Relaxed crystal structures

Cs2WCl6 (Fm-3m), relaxed in r2SCAN:
{"group": "Fm-3m", "cell": {"a": 10.383}, "sites": [["Cs", "8c", 0.25, 0.25, 0.25], ["W", "4a", 0, 0, 0], ["Cl", "24e", 0.2304, 0, 0]]}

K2WCl6 (I4/mmm), relaxed in r2SCAN:
{"group": "I4/mmm", "cell": {"a": 6.844, "c": 10.349}, "sites": [["K", "4d", 0, 0.5, 0.25], ["W", "2a", 0, 0, 0], ["Cl", "4e", 0, 0, 0.2341], ["Cl", "8h", 0.2443, 0.2443, 0]]}

K2TaCl6 (I4/mmm), relaxed in r2SCAN:
{"group": "I4/mmm", "cell": {"a": 7.262, "c": 9.354}, "sites": [["K", "4d", 0, 0.5, 0.25], ["Ta", "2a", 0, 0, 0], ["Cl", "4e", 0, 0, 0.253], ["Cl", "8h", 0.2371, 0.2371, 0]]}

Tl2MoCl6 (I4/mmm), relaxed in r2SCAN:
{"group": "I4/mmm", "cell": {"a": 6.866, "c": 10.332}, "sites": [["Tl", "4d", 0, 0.5, 0.25], ["Mo", "2a", 0, 0, 0], ["Cl", "4e", 0, 0, 0.2347], ["Cl", "8h", 0.2437, 0.2437, 0]]}

Rb2CrF6 (I4/mmm), relaxed in r2SCAN:
{"group": "I4/mmm", "cell": {"a": 5.891, "c": 8.816}, "sites": [["Rb", "4d", 0, 0.5, 0.25], ["Cr", "2a", 0, 0, 0], ["F", "4e", 0, 0, 0.2114], ["F", "8h", 0.2172, 0.2172, 0]]}

Cs2CuF6 (I4/mmm), relaxed in r2SCAN:
{"group": "I4/mmm", "cell": {"a": 6.425, "c": 8.615}, "sites": [["Cs", "4d", 0, 0.5, 0.25], ["Cu", "2a", 0, 0, 0], ["F", "4e", 0, 0, 0.2038], ["F", "8h", 0.2047, 0.2047, 0]]}

Cs2MoCl6 (I4/mmm), relaxed in r2SCAN:
{"group": "I4/mmm", "cell": {"a": 7.216, "c": 10.756}, "sites": [["Cs", "4d", 0, 0.5, 0.25], ["Mo", "2a", 0, 0, 0], ["Cl", "4e", 0, 0, 0.2262], ["Cl", "8h", 0.233, 0.233, 0]]}

Cs2TcCl6 (Fm-3m), relaxed in r2SCAN:
{"group": "Fm-3m", "cell": {"a": 10.358}, "sites": [["Cs", "8c", 0.25, 0.25, 0.25], ["Tc", "4a", 0, 0, 0], ["Cl", "24e", 0.2289, 0, 0]]}

Cs2TaCl6 (Fm-3m), relaxed in r2SCAN:
{"group": "Fm-3m", "cell": {"a": 10.425}, "sites": [["Cs", "8c", 0.25, 0.25, 0.25], ["Ta", "4a", 0, 0, 0], ["Cl", "24e", 0.2322, 0, 0]]}

Cs2WBr6 (I4/mmm), relaxed in r2SCAN:
{"group": "I4/mmm", "cell": {"a": 7.554, "c": 11.245}, "sites": [["Cs", "4d", 0, 0.5, 0.25], ["W", "2a", 0, 0, 0], ["Br", "4e", 0, 0, 0.2299], ["Br", "8h", 0.2372, 0.2372, 0]]}

Tl2WCl6 (I4/mmm), relaxed in r2SCAN:
{"group": "I4/mmm", "cell": {"a": 6.871, "c": 10.349}, "sites": [["Tl", "4d", 0, 0.5, 0.25], ["W", "2a", 0, 0, 0], ["Cl", "4e", 0, 0, 0.2338], ["Cl", "8h", 0.2432, 0.2432, 0]]}

Rb2WBr6 (Fm-3m), relaxed in r2SCAN:
{"group": "Fm-3m", "cell": {"a": 10.611}, "sites": [["Rb", "8c", 0.25, 0.25, 0.25], ["W", "4a", 0, 0, 0], ["Br", "24e", 0.2398, 0, 0]]}
